Relaxed structures: PdSn3 with Pt on 4 of 8 Pd sites

The cell and atoms relaxed within their starting symmetry. The learned potential PET-MAD chose the sites of any additives.

The crystal (Pd2Pt2Sn12), relaxed in r2SCAN:
{"group": "Aea2", "cell": {"a": 6.514, "b": 6.486, "c": 17.356}, "sites": [["Pd", "4a", 0, 0, 0.0864], ["Pt", "4a", 0, 0, 0.9135], ["Sn", "8b", 0.1607, 0.3392, 0.9993], ["Sn", "8b", 0.1674, 0.1655, 0.332], ["Sn", "8b", 0.1735, 0.1711, 0.6688]]}
